Relaxed crystal structures

CrN2 (P-6m2), relaxed in r2SCAN:
{"group": "P-6m2", "cell": {"a": 2.707, "c": 3.678}, "sites": [["Cr", "1a", 0, 0, 0], ["N", "2h", "1/3", "2/3", 0.3169]]}

SiN2 (P-6m2), relaxed in r2SCAN:
{"group": "P-6m2", "cell": {"a": 2.766, "c": 3.542}, "sites": [["Si", "1a", 0, 0, 0], ["N", "2h", "1/3", "2/3", 0.2977]]}

SnN2 (P-6m2), relaxed in r2SCAN:
{"group": "P-6m2", "cell": {"a": 3.263, "c": 3.864}, "sites": [["Sn", "1a", 0, 0, 0], ["N", "2h", "1/3", "2/3", 0.3172]]}

MgO2 (P-6m2), relaxed in r2SCAN:
{"group": "P-6m2", "cell": {"a": 3.087, "c": 3.657}, "sites": [["Mg", "1a", 0, 0, 0], ["O", "2h", "1/3", "2/3", 0.3013]]}

TiN2 (P-6m2), relaxed in r2SCAN:
{"group": "P-6m2", "cell": {"a": 3.04, "c": 3.652}, "sites": [["Ti", "1a", 0, 0, 0], ["N", "2h", "1/3", "2/3", 0.312]]}

FeC2 (P-6m2), relaxed in r2SCAN:
{"group": "P-6m2", "cell": {"a": 2.614, "c": 3.844}, "sites": [["Fe", "1a", 0, 0, 0], ["C", "2h", "1/3", "2/3", 0.3173]]}

MgC2 (P-6m2), relaxed in r2SCAN:
{"group": "P-6m2", "cell": {"a": 3.323, "c": 4.19}, "sites": [["Mg", "1a", 0, 0, 0], ["C", "2h", "1/3", "2/3", 0.3527]]}

CaO2 (P-6m2), relaxed in r2SCAN:
{"group": "P-6m2", "cell": {"a": 3.525, "c": 3.858}, "sites": [["Ca", "1a", 0, 0, 0], ["O", "2h", "1/3", "2/3", 0.3097]]}
